Relaxed structures from a DFT study of B2H6 adsorbed on bare C54-TiSi2(001)

They can include metastable forms and reference structures, such as a clean host or a free molecule. Learned potentials proposed many of the starting structures, and made any amorphous part.

A slab (2 B, 6 H, 64 Si and 32 Ti atoms), relaxed in RPBE with the first 48 atoms held:
104
Lattice="12.7079 0 0 -1.7856 12.6519 0 0 0 27.3456" pbc="T T F"
Si 5.026 0.257 5.064
Ti 2.271 0.791 5.064
Si 12.225 1.324 5.064
Si 9.568 1.839 5.064
Ti 6.813 2.372 5.064
Si 4.059 2.906 5.064
Si 1.402 3.42 5.064
Ti 11.355 3.954 5.064
Si 8.602 4.487 5.064
Si 5.944 5.002 5.064
Ti 3.19 5.535 5.064
Si 0.435 6.069 5.064
Si 10.486 6.583 5.064
Ti 7.733 7.117 5.064
Si 4.978 7.65 5.064
Si 2.321 8.165 5.064
Ti -0.433 8.698 5.064
Si 9.52 9.232 5.064
Si 6.863 9.746 5.064
Ti 4.109 10.28 5.064
Si 1.354 10.813 5.064
Si -1.302 11.327 5.064
Ti 8.651 11.861 5.064
Si 5.896 12.395 5.064
Ti 0 0 7.218
Si 9.954 0.534 7.218
Si 7.296 1.048 7.218
Ti 4.542 1.582 7.218
Si 1.788 2.115 7.218
Si 11.839 2.629 7.218
Ti 9.085 3.163 7.218
Si 6.33 3.697 7.218
Si 3.673 4.211 7.218
Ti 0.919 4.744 7.218
Si 10.872 5.278 7.218
Si 8.216 5.792 7.218
Ti 5.461 6.326 7.218
Si 2.707 6.86 7.218
Si 0.05 7.374 7.218
Ti 10.003 7.908 7.218
Si 7.249 8.441 7.218
Si 4.592 8.955 7.218
Ti 1.838 9.489 7.218
Si -0.917 10.023 7.218
Si 9.134 10.537 7.218
Ti 6.38 11.071 7.218
Si 3.626 11.604 7.218
Si 0.968 12.118 7.218
Si 3.594 0.526 9.369
Si 0.923 1.072 9.433
Si 8.176 2.089 9.377
Si 5.495 2.565 9.402
Ti 2.741 3.164 9.441
Si -0.031 3.744 9.444
Si 9.998 4.256 9.367
Si 4.534 5.269 9.384
Si 1.857 5.801 9.371
Ti 11.807 6.332 9.36
Si 9.047 6.911 9.413
Si 6.382 7.408 9.377
Ti 3.656 7.906 9.444
Si 0.9 8.43 9.374
Si 10.954 8.911 9.412
Ti 8.189 9.488 9.359
Si 5.428 10.062 9.408
Si 2.778 10.549 9.374
Ti 0.022 11.075 9.434
Si 10.013 11.558 9.371
Si 7.341 12.064 9.406
Ti 4.585 12.64 9.358
Ti 10.895 1.583 9.472
Ti 7.259 4.743 9.455
Si 11.418 0.007 11.513
Ti 8.692 0.746 11.516
Si 3.398 1.723 11.497
Si 10.318 3.129 11.492
Si 7.757 3.212 11.533
Ti 5.076 3.917 11.493
Si 2.148 4.633 11.501
Ti 9.478 5.587 11.536
Si 6.77 6.283 11.531
Si 4.204 6.404 11.55
Ti 1.427 7.136 11.531
Ti 5.853 8.738 11.535
Si 3.116 9.378 11.515
Si 0.535 9.609 11.508
Ti 10.528 10.229 11.541
Ti 2.26 11.852 11.531
Si 5.974 1.18 11.627
Ti 0.414 2.428 11.603
Si -0.476 5.136 11.64
Si 11.379 7.535 11.598
Si 8.631 8.288 11.607
Si 7.734 10.699 11.602
Si 5.013 11.424 11.593
Si -0.483 12.556 11.585
H 12.083 2.278 13.475
H 1.474 2.512 13.457
B 0.445 2.262 14.054
H 0.572 1.16 14.779
H 0.36 3.117 15.077
B 0.485 2.013 15.798
H 12.161 1.813 16.369
H 1.543 2.038 16.355

A slab (64 Si and 32 Ti atoms), relaxed in RPBE with the first 48 atoms held:
96
Lattice="12.7079 0 0 -1.7856 12.6519 0 0 0 27.3456" pbc="T T F"
Si 5.026 0.257 5.064
Ti 2.271 0.791 5.064
Si 12.225 1.324 5.064
Si 9.568 1.839 5.064
Ti 6.813 2.372 5.064
Si 4.059 2.906 5.064
Si 1.402 3.42 5.064
Ti 11.355 3.954 5.064
Si 8.602 4.487 5.064
Si 5.944 5.002 5.064
Ti 3.19 5.535 5.064
Si 0.435 6.069 5.064
Si 10.486 6.583 5.064
Ti 7.733 7.117 5.064
Si 4.978 7.65 5.064
Si 2.321 8.165 5.064
Ti -0.433 8.698 5.064
Si 9.52 9.232 5.064
Si 6.863 9.746 5.064
Ti 4.109 10.28 5.064
Si 1.354 10.813 5.064
Si -1.302 11.327 5.064
Ti 8.651 11.861 5.064
Si 5.896 12.395 5.064
Ti 0 0 7.218
Si 9.954 0.534 7.218
Si 7.296 1.048 7.218
Ti 4.542 1.582 7.218
Si 1.788 2.115 7.218
Si 11.839 2.629 7.218
Ti 9.085 3.163 7.218
Si 6.33 3.697 7.218
Si 3.673 4.211 7.218
Ti 0.919 4.744 7.218
Si 10.872 5.278 7.218
Si 8.216 5.792 7.218
Ti 5.461 6.326 7.218
Si 2.707 6.86 7.218
Si 0.05 7.374 7.218
Ti 10.003 7.908 7.218
Si 7.249 8.441 7.218
Si 4.592 8.955 7.218
Ti 1.838 9.489 7.218
Si -0.917 10.023 7.218
Si 9.134 10.537 7.218
Ti 6.38 11.071 7.218
Si 3.626 11.604 7.218
Si 0.968 12.118 7.218
Ti 6.354 0 9.361
Si 3.588 0.585 9.411
Si 0.917 1.08 9.38
Si 8.167 2.083 9.381
Si 5.497 2.578 9.412
Ti 2.731 3.163 9.361
Si -0.037 3.748 9.411
Si 10.002 4.244 9.38
Si 4.544 5.246 9.38
Si 1.874 5.742 9.412
Ti -0.892 6.326 9.363
Si 9.048 6.91 9.412
Si 6.379 7.406 9.38
Si 0.919 8.409 9.38
Si 10.959 8.904 9.412
Ti 8.193 9.489 9.361
Si 5.424 10.074 9.411
Si 2.756 10.569 9.38
Si 10.005 11.572 9.381
Si 7.335 12.067 9.412
Ti 10.896 1.582 9.46
Ti 7.273 4.745 9.46
Ti 3.649 7.908 9.46
Ti 0.025 11.071 9.461
Si 11.429 0.049 11.535
Ti 8.701 0.747 11.531
Ti 0.383 2.416 11.53
Si 10.364 3.114 11.533
Si 7.803 3.211 11.534
Ti 5.078 3.911 11.531
Ti 9.466 5.578 11.531
Si 6.74 6.277 11.533
Si 4.18 6.375 11.533
Ti 1.456 7.074 11.531
Ti 5.844 8.741 11.531
Si 3.119 9.441 11.534
Si 0.558 9.538 11.533
Ti 10.539 10.236 11.53
Ti 2.222 11.905 11.53
Si -0.505 12.605 11.534
Si 5.911 1.207 11.604
Si 3.173 1.956 11.604
Si 2.286 4.371 11.603
Si -0.449 5.118 11.605
Si 11.371 7.534 11.604
Si 8.633 8.281 11.604
Si 7.748 10.695 11.605
Si 5.012 11.444 11.604

The free adsorbate (2 B and 6 H atoms), relaxed in optB88-vdW:
8
pbc="F F F"
B -0.445 -0.506 -0.565
H -0.27 -0.363 -1.733
H 0.721 -0.661 0.024
H -1.206 -1.315 -0.139
B 0.445 0.506 0.566
H 0.267 0.36 1.733
H -0.718 0.664 -0.029
H 1.206 1.316 0.143

A slab (2 B, 6 H, 64 Si and 32 Ti atoms), relaxed in rev-vdW-DF2 with the first 48 atoms held:
104
Lattice="12.6175 0 0 -1.7729 12.5619 0 0 0 27.1512" pbc="T T F"
Si 4.99 0.255 5.028
Ti 2.255 0.785 5.028
Si 12.138 1.314 5.028
Si 9.5 1.826 5.028
Ti 6.765 2.355 5.028
Si 4.03 2.885 5.028
Si 1.392 3.396 5.028
Ti 11.275 3.926 5.028
Si 8.541 4.455 5.028
Si 5.902 4.967 5.028
Ti 3.168 5.496 5.028
Si 0.432 6.026 5.028
Si 10.412 6.536 5.028
Ti 7.678 7.066 5.028
Si 4.942 7.595 5.028
Si 2.305 8.107 5.028
Ti -0.43 8.636 5.028
Si 9.453 9.166 5.028
Si 6.814 9.677 5.028
Ti 4.08 10.207 5.028
Si 1.344 10.736 5.028
Si -1.293 11.247 5.028
Ti 8.59 11.777 5.028
Si 5.855 12.306 5.028
Ti 0 0 7.167
Si 9.883 0.53 7.167
Si 7.244 1.041 7.167
Ti 4.51 1.571 7.167
Si 1.775 2.1 7.167
Si 11.755 2.611 7.167
Ti 9.02 3.141 7.167
Si 6.285 3.67 7.167
Si 3.647 4.181 7.167
Ti 0.912 4.71 7.167
Si 10.795 5.24 7.167
Si 8.157 5.751 7.167
Ti 5.422 6.281 7.167
Si 2.688 6.811 7.167
Si 0.049 7.322 7.167
Ti 9.932 7.852 7.167
Si 7.197 8.381 7.167
Si 4.559 8.892 7.167
Ti 1.825 9.421 7.167
Si -0.91 9.951 7.167
Si 9.069 10.462 7.167
Ti 6.334 10.992 7.167
Si 3.6 11.521 7.167
Si 0.961 12.032 7.167
Ti 6.304 0.002 9.292
Si 3.571 0.583 9.344
Si 0.912 1.067 9.311
Si 8.095 2.089 9.325
Ti 2.705 3.137 9.301
Si -0.038 3.703 9.335
Si 4.522 5.209 9.335
Si 1.861 5.698 9.333
Ti -0.873 6.284 9.322
Si 6.333 7.358 9.276
Si 0.915 8.357 9.314
Si 10.872 8.858 9.332
Ti 8.137 9.435 9.283
Si 5.393 9.992 9.335
Si 2.731 10.492 9.314
Si 9.932 11.506 9.31
Si 7.277 11.995 9.327
Ti 10.808 1.573 9.357
Si 5.458 2.58 9.376
Si 9.946 4.215 9.355
Ti 7.229 4.708 9.396
Si 8.997 6.835 9.384
Ti 3.617 7.851 9.38
Ti 0.028 10.989 9.391
Si 6.699 6.233 11.349
Si 11.351 0.116 11.437
Ti 8.63 0.757 11.434
Si 10.247 2.973 11.446
Ti 1.425 7.015 11.434
Ti 5.834 8.667 11.439
Ti 10.438 10.189 11.442
Ti 2.236 11.825 11.443
Si -0.476 12.493 11.44
Si 5.948 1.237 11.505
Si 3.204 1.929 11.525
Ti 0.408 2.385 11.456
Si 2.282 4.367 11.509
Si -0.44 4.963 11.479
Si 4.127 6.384 11.451
Si 11.206 7.573 11.493
Si 8.553 8.254 11.498
Si 3.114 9.35 11.451
Si 0.546 9.479 11.461
Si 7.66 10.677 11.483
Si 5.005 11.328 11.5
Si 7.686 3.272 11.585
Ti 5.062 3.931 11.56
Ti 9.434 5.535 11.641
B 7.008 3.804 13.447
H 8.642 6.327 13.382
H 5.796 4.152 13.486
H 9.469 4.465 13.457
H 7.387 4.941 14.027
B 8.676 5.247 13.986
H 7.216 2.923 14.245
H 8.906 5.39 15.156

A slab (2 B, 6 H, 64 Si and 32 Ti atoms), relaxed in vdW-DF2 with the first 48 atoms held:
104
Lattice="12.8861 0 0 -1.8106 12.8293 0 0 0 27.729" pbc="T T F"
Si 5.096 0.261 5.135
Ti 2.303 0.802 5.135
Si 12.396 1.342 5.135
Si 9.702 1.865 5.135
Ti 6.909 2.405 5.135
Si 4.116 2.946 5.135
Si 1.421 3.468 5.135
Ti 11.515 4.009 5.135
Si 8.722 4.55 5.135
Si 6.028 5.072 5.135
Ti 3.235 5.613 5.135
Si 0.442 6.154 5.135
Si 10.634 6.676 5.135
Ti 7.841 7.217 5.135
Si 5.048 7.757 5.135
Si 2.354 8.28 5.135
Ti -0.44 8.82 5.135
Si 9.654 9.361 5.135
Si 6.959 9.883 5.135
Ti 4.166 10.424 5.135
Si 1.373 10.964 5.135
Si -1.321 11.486 5.135
Ti 8.773 12.027 5.135
Si 5.979 12.568 5.135
Ti 0 0 7.319
Si 10.093 0.541 7.319
Si 7.399 1.063 7.319
Ti 4.606 1.604 7.319
Si 1.813 2.144 7.319
Si 12.005 2.666 7.319
Ti 9.212 3.207 7.319
Si 6.419 3.749 7.319
Si 3.725 4.27 7.319
Ti 0.931 4.811 7.319
Si 11.025 5.352 7.319
Si 8.331 5.873 7.319
Ti 5.538 6.415 7.319
Si 2.745 6.956 7.319
Si 0.05 7.478 7.319
Ti 10.144 8.019 7.319
Si 7.35 8.559 7.319
Si 4.656 9.081 7.319
Ti 1.864 9.622 7.319
Si -0.929 10.163 7.319
Si 9.262 10.685 7.319
Ti 6.469 11.226 7.319
Si 3.677 11.766 7.319
Si 0.982 12.288 7.319
Si 3.773 0.472 9.438
Si 1.006 8.496 9.429
Ti 6.465 -0.001 9.453
Si 0.832 1.121 9.462
Si 8.239 2.16 9.463
Si -0.056 3.829 9.504
Si 10.146 4.329 9.519
Si 1.918 5.772 9.472
Si 6.476 7.526 9.46
Si 10.957 9.125 9.472
Ti 8.288 9.651 9.536
Si 5.457 10.221 9.533
Si 2.835 10.648 9.513
Ti 0.055 11.198 9.538
Si 10.179 11.814 9.539
Si 7.446 12.235 9.466
Ti 11.028 1.634 9.572
Ti 2.788 3.159 9.568
Ti 7.366 4.801 9.621
Si 4.609 5.36 9.555
Ti -0.905 6.456 9.586
Si 9.224 6.955 9.604
Ti 3.668 8.031 9.578
Si 5.56 2.59 9.654
Si 2.208 0.535 11.382
Si -0.287 9.118 11.427
Ti 8.889 0.825 11.512
Ti 0.415 2.458 11.638
Si 10.305 3.121 11.629
Si 6.788 6.439 11.57
Ti 1.441 7.121 11.591
Ti 5.901 8.875 11.616
Ti 10.394 10.387 11.631
Ti 2.602 12.101 11.633
Si 11.843 0.158 11.718
Si 2.201 4.635 11.682
Si -0.338 4.949 11.737
Si 4.255 6.572 11.697
Si 2.301 9.563 11.742
Si 6.237 1.155 11.813
Ti 5.154 4.05 11.759
Ti 9.673 5.617 11.81
Si 7.701 11.169 11.752
Si 5.235 11.599 11.788
Si 7.764 3.203 11.907
Si 8.374 8.964 12.212
Si 3.022 2.57 12.502
Si 11.784 7.054 12.502
H 8.686 6.404 13.5
B 7.036 3.815 13.748
H 5.886 4.275 13.719
H 9.691 4.699 13.88
H 7.64 4.89 14.223
B 8.845 5.47 14.266
H 7.16 2.976 14.586
H 8.926 5.804 15.402

A slab (2 B, 6 H, 64 Si and 32 Ti atoms), relaxed in optB88-vdW with the first 48 atoms held:
104
Lattice="12.6778 0 0 -1.7814 12.6219 0 0 0 27.2808" pbc="T T F"
Si 5.014 0.257 5.052
Ti 2.265 0.789 5.052
Si 12.195 1.321 5.052
Si 9.545 1.835 5.052
Ti 6.797 2.366 5.052
Si 4.05 2.899 5.052
Si 1.398 3.412 5.052
Ti 11.329 3.945 5.052
Si 8.581 4.476 5.052
Si 5.93 4.99 5.052
Ti 3.183 5.522 5.052
Si 0.434 6.054 5.052
Si 10.462 6.568 5.052
Ti 7.714 7.1 5.052
Si 4.966 7.632 5.052
Si 2.316 8.146 5.052
Ti -0.433 8.677 5.052
Si 9.498 9.21 5.052
Si 6.847 9.723 5.052
Ti 4.099 10.256 5.052
Si 1.351 10.787 5.052
Si -1.299 11.3 5.052
Ti 8.631 11.833 5.052
Si 5.883 12.365 5.052
Ti 0 0 7.201
Si 9.93 0.532 7.201
Si 7.279 1.046 7.201
Ti 4.532 1.578 7.201
Si 1.783 2.11 7.201
Si 11.811 2.623 7.201
Ti 9.063 3.156 7.201
Si 6.315 3.688 7.201
Si 3.665 4.201 7.201
Ti 0.916 4.733 7.201
Si 10.847 5.265 7.201
Si 8.196 5.779 7.201
Ti 5.448 6.311 7.201
Si 2.701 6.843 7.201
Si 0.049 7.357 7.201
Ti 9.98 7.889 7.201
Si 7.231 8.421 7.201
Si 4.581 8.934 7.201
Ti 1.834 9.466 7.201
Si -0.914 9.999 7.201
Si 9.113 10.512 7.201
Ti 6.364 11.045 7.201
Si 3.617 11.576 7.201
Si 0.966 12.089 7.201
Ti 6.335 0.002 9.324
Ti 2.717 3.153 9.333
Ti -0.877 6.314 9.348
Si 6.363 7.39 9.315
Ti 8.176 9.479 9.317
Si 9.986 11.555 9.349
Si 3.588 0.597 9.384
Si 0.91 1.076 9.351
Ti 10.859 1.58 9.413
Si 8.135 2.099 9.363
Si 5.488 2.582 9.422
Si -0.042 3.737 9.383
Si 9.991 4.245 9.39
Ti 7.264 4.73 9.446
Si 4.548 5.229 9.374
Si 1.872 5.715 9.373
Si 9.04 6.875 9.436
Ti 3.637 7.889 9.433
Si 0.927 8.393 9.355
Si 10.928 8.886 9.377
Si 5.419 10.047 9.376
Si 2.739 10.545 9.355
Ti 0.029 11.04 9.445
Si 7.316 12.043 9.366
Si 6.721 6.28 11.399
Si 11.423 0.078 11.491
Ti 8.689 0.758 11.461
Ti 0.388 2.407 11.489
Si 10.278 3.023 11.483
Si -0.446 5.041 11.545
Si 4.158 6.386 11.499
Ti 1.457 7.042 11.466
Ti 5.853 8.713 11.472
Si 3.125 9.431 11.504
Si 0.561 9.49 11.514
Ti 10.505 10.224 11.472
Si 7.697 10.716 11.54
Ti 2.236 11.895 11.474
Si -0.482 12.588 11.493
Si 5.995 1.211 11.563
Si 3.195 1.974 11.597
Ti 5.093 3.941 11.596
Si 2.301 4.346 11.58
Si 11.272 7.564 11.557
Si 8.583 8.333 11.563
Si 5.028 11.408 11.562
Si 7.731 3.264 11.65
Ti 9.476 5.564 11.69
H 8.663 6.349 13.445
B 7.043 3.785 13.506
H 5.84 4.143 13.531
H 9.531 4.518 13.553
H 7.458 4.918 14.069
B 8.727 5.288 14.063
H 7.245 2.914 14.308
H 8.925 5.449 15.232

A slab (2 B, 6 H, 64 Si and 32 Ti atoms), relaxed in RPBE with the first 48 atoms held:
104
Lattice="12.7079 0 0 -1.7856 12.6519 0 0 0 27.3456" pbc="T T F"
Si 5.026 0.257 5.064
Ti 2.271 0.791 5.064
Si 12.225 1.324 5.064
Si 9.568 1.839 5.064
Ti 6.813 2.372 5.064
Si 4.059 2.906 5.064
Si 1.402 3.42 5.064
Ti 11.355 3.954 5.064
Si 8.602 4.487 5.064
Si 5.944 5.002 5.064
Ti 3.19 5.535 5.064
Si 0.435 6.069 5.064
Si 10.486 6.583 5.064
Ti 7.733 7.117 5.064
Si 4.978 7.65 5.064
Si 2.321 8.165 5.064
Ti -0.433 8.698 5.064
Si 9.52 9.232 5.064
Si 6.863 9.746 5.064
Ti 4.109 10.28 5.064
Si 1.354 10.813 5.064
Si -1.302 11.327 5.064
Ti 8.651 11.861 5.064
Si 5.896 12.395 5.064
Ti 0 0 7.218
Si 9.954 0.534 7.218
Si 7.296 1.048 7.218
Ti 4.542 1.582 7.218
Si 1.788 2.115 7.218
Si 11.839 2.629 7.218
Ti 9.085 3.163 7.218
Si 6.33 3.697 7.218
Si 3.673 4.211 7.218
Ti 0.919 4.744 7.218
Si 10.872 5.278 7.218
Si 8.216 5.792 7.218
Ti 5.461 6.326 7.218
Si 2.707 6.86 7.218
Si 0.05 7.374 7.218
Ti 10.003 7.908 7.218
Si 7.249 8.441 7.218
Si 4.592 8.955 7.218
Ti 1.838 9.489 7.218
Si -0.917 10.023 7.218
Si 9.134 10.537 7.218
Ti 6.38 11.071 7.218
Si 3.626 11.604 7.218
Si 0.968 12.118 7.218
Si 6.384 7.41 9.343
Ti 8.197 9.499 9.347
Ti 6.352 0.002 9.354
Si 3.591 0.59 9.413
Si 0.919 1.079 9.377
Ti 10.884 1.585 9.429
Si 8.148 2.104 9.398
Si 5.501 2.597 9.443
Ti 2.723 3.16 9.362
Si -0.045 3.735 9.407
Si 10.021 4.255 9.419
Si 4.553 5.241 9.4
Si 1.881 5.737 9.403
Ti -0.878 6.329 9.378
Ti 3.646 7.907 9.446
Si 0.923 8.411 9.38
Si 10.958 8.915 9.403
Si 5.428 10.064 9.406
Si 2.754 10.569 9.38
Si 10.003 11.583 9.375
Si 7.335 12.078 9.398
Ti 7.281 4.738 9.468
Si 9.058 6.883 9.457
Ti 0.029 11.068 9.459
Si 6.745 6.282 11.43
Si 11.436 0.097 11.512
Ti 8.692 0.759 11.519
Ti 0.406 2.407 11.54
Si 10.31 3.015 11.516
Si 4.162 6.416 11.522
Ti 1.441 7.064 11.521
Ti 5.879 8.728 11.524
Si 3.138 9.43 11.525
Si 0.558 9.536 11.534
Ti 10.517 10.256 11.524
Ti 2.255 11.913 11.526
Si -0.481 12.599 11.517
Si 5.989 1.249 11.574
Si 3.223 1.939 11.597
Ti 5.094 3.955 11.646
Si 2.29 4.396 11.583
Si -0.443 5.019 11.562
Si 11.3 7.613 11.572
Si 8.627 8.3 11.572
Si 7.716 10.749 11.559
Si 5.045 11.407 11.575
Si 7.742 3.287 11.689
Ti 9.504 5.58 11.741
H 8.682 6.342 13.528
B 7.077 3.809 13.577
H 5.869 4.167 13.619
H 9.54 4.486 13.613
B 8.738 5.263 14.13
H 7.454 4.938 14.18
H 7.273 2.92 14.37
H 8.961 5.418 15.304

A slab (64 Si and 32 Ti atoms), relaxed in vdW-DF2 with the first 48 atoms held:
96
Lattice="12.8861 0 0 -1.8106 12.8293 0 0 0 27.729" pbc="T T F"
Si 5.096 0.261 5.135
Ti 2.303 0.802 5.135
Si 12.396 1.342 5.135
Si 9.702 1.865 5.135
Ti 6.909 2.405 5.135
Si 4.116 2.946 5.135
Si 1.421 3.468 5.135
Ti 11.515 4.009 5.135
Si 8.722 4.55 5.135
Si 6.028 5.072 5.135
Ti 3.235 5.613 5.135
Si 0.442 6.154 5.135
Si 10.634 6.676 5.135
Ti 7.841 7.217 5.135
Si 5.048 7.757 5.135
Si 2.354 8.28 5.135
Ti -0.44 8.82 5.135
Si 9.654 9.361 5.135
Si 6.959 9.883 5.135
Ti 4.166 10.424 5.135
Si 1.373 10.964 5.135
Si -1.321 11.486 5.135
Ti 8.773 12.027 5.135
Si 5.979 12.568 5.135
Ti 0 0 7.319
Si 10.093 0.541 7.319
Si 7.399 1.063 7.319
Ti 4.606 1.604 7.319
Si 1.813 2.144 7.319
Si 12.005 2.666 7.319
Ti 9.212 3.207 7.319
Si 6.419 3.749 7.319
Si 3.725 4.27 7.319
Ti 0.931 4.811 7.319
Si 11.025 5.352 7.319
Si 8.331 5.873 7.319
Ti 5.538 6.415 7.319
Si 2.745 6.956 7.319
Si 0.05 7.478 7.319
Ti 10.144 8.019 7.319
Si 7.35 8.559 7.319
Si 4.656 9.081 7.319
Ti 1.864 9.622 7.319
Si -0.929 10.163 7.319
Si 9.262 10.685 7.319
Ti 6.469 11.226 7.319
Si 3.677 11.766 7.319
Si 0.982 12.288 7.319
Si 5.609 2.665 9.447
Si 3.607 0.528 9.495
Si 0.999 1.066 9.539
Ti 2.818 3.178 9.504
Si -0.008 3.81 9.5
Si 10.222 4.22 9.488
Ti 7.397 4.817 9.522
Si 4.673 5.382 9.543
Si 1.906 5.793 9.474
Si 9.352 6.917 9.481
Si 6.399 7.512 9.457
Si 1.014 8.502 9.454
Si 10.953 9.112 9.485
Si 5.521 10.214 9.464
Si 10.035 11.795 9.494
Si 7.408 12.247 9.548
Ti 6.388 0.033 9.594
Ti 11.074 1.588 9.56
Si 8.216 2.179 9.556
Ti -0.873 6.428 9.599
Ti 3.705 8.009 9.564
Ti 8.278 9.615 9.608
Si 2.729 10.633 9.555
Ti 0.004 11.24 9.556
Si 7.833 7.083 11.37
Si -0.384 8.947 11.379
Si 4.439 1.691 11.51
Ti 8.723 0.837 11.645
Ti 0.32 2.407 11.586
Ti 5.314 4.042 11.598
Si 2.506 4.683 11.608
Ti 9.845 5.549 11.601
Ti 1.561 7.173 11.596
Ti 5.878 8.802 11.603
Ti 10.487 10.461 11.61
Si 11.832 0.129 11.714
Si 10.389 2.999 11.7
Si 7.981 3.446 11.728
Si 4.413 6.495 11.75
Si 4.818 11.127 11.655
Ti 2.267 11.986 11.66
Si -0.361 12.794 11.74
Si 0.031 4.967 11.793
Si 2.925 9.45 11.753
Si 7.41 11.098 11.809
Si 6.271 0.48 12.528
Si 11.897 6.928 12.576
Si 8.423 9.118 12.557

A slab (64 Si and 32 Ti atoms), relaxed in optB88-vdW with the first 48 atoms held:
96
Lattice="12.6778 0 0 -1.7814 12.6219 0 0 0 27.2808" pbc="T T F"
Si 5.014 0.257 5.052
Ti 2.265 0.789 5.052
Si 12.195 1.321 5.052
Si 9.545 1.835 5.052
Ti 6.797 2.366 5.052
Si 4.05 2.899 5.052
Si 1.398 3.412 5.052
Ti 11.329 3.945 5.052
Si 8.581 4.476 5.052
Si 5.93 4.99 5.052
Ti 3.183 5.522 5.052
Si 0.434 6.054 5.052
Si 10.462 6.568 5.052
Ti 7.714 7.1 5.052
Si 4.966 7.632 5.052
Si 2.316 8.146 5.052
Ti -0.433 8.677 5.052
Si 9.498 9.21 5.052
Si 6.847 9.723 5.052
Ti 4.099 10.256 5.052
Si 1.351 10.787 5.052
Si -1.299 11.3 5.052
Ti 8.631 11.833 5.052
Si 5.883 12.365 5.052
Ti 0 0 7.201
Si 9.93 0.532 7.201
Si 7.279 1.046 7.201
Ti 4.532 1.578 7.201
Si 1.783 2.11 7.201
Si 11.811 2.623 7.201
Ti 9.063 3.156 7.201
Si 6.315 3.688 7.201
Si 3.665 4.201 7.201
Ti 0.916 4.733 7.201
Si 10.847 5.265 7.201
Si 8.196 5.779 7.201
Ti 5.448 6.311 7.201
Si 2.701 6.843 7.201
Si 0.049 7.357 7.201
Ti 9.98 7.889 7.201
Si 7.231 8.421 7.201
Si 4.581 8.934 7.201
Ti 1.834 9.466 7.201
Si -0.914 9.999 7.201
Si 9.113 10.512 7.201
Ti 6.364 11.045 7.201
Si 3.617 11.576 7.201
Si 0.966 12.089 7.201
Ti 6.338 -0.001 9.334
Ti 2.724 3.156 9.333
Ti -0.891 6.311 9.333
Ti 8.173 9.467 9.333
Si 3.583 0.59 9.382
Si 0.909 1.075 9.356
Ti 10.87 1.578 9.446
Si 8.154 2.08 9.355
Si 5.481 2.565 9.383
Si -0.034 3.747 9.379
Si 9.972 4.233 9.357
Ti 7.256 4.733 9.442
Si 4.54 5.234 9.357
Si 1.866 5.72 9.378
Si 9.032 6.901 9.383
Si 6.356 7.386 9.355
Ti 3.641 7.889 9.447
Si 0.925 8.39 9.355
Si 10.928 8.877 9.382
Si 5.415 10.057 9.378
Si 2.741 10.544 9.356
Ti 0.026 11.044 9.442
Si 9.988 11.545 9.357
Si 7.314 12.032 9.379
Si 11.418 0.031 11.513
Ti 8.702 0.742 11.474
Ti 0.359 2.414 11.474
Si 10.321 3.123 11.513
Si 7.785 3.185 11.512
Ti 5.08 3.894 11.478
Ti 9.433 5.574 11.478
Si 4.189 6.343 11.513
Si 6.727 6.283 11.512
Ti 1.472 7.052 11.473
Ti 5.808 8.725 11.473
Si 3.092 9.435 11.513
Si 0.555 9.495 11.511
Ti 10.527 10.203 11.477
Ti 2.203 11.885 11.477
Si -0.505 12.592 11.513
Si 5.923 1.162 11.604
Si 3.141 1.993 11.602
Si 2.285 4.34 11.591
Si -0.452 5.127 11.591
Si 11.37 7.476 11.601
Si 8.588 8.303 11.602
Si 7.734 10.65 11.59
Si 4.997 11.436 11.59
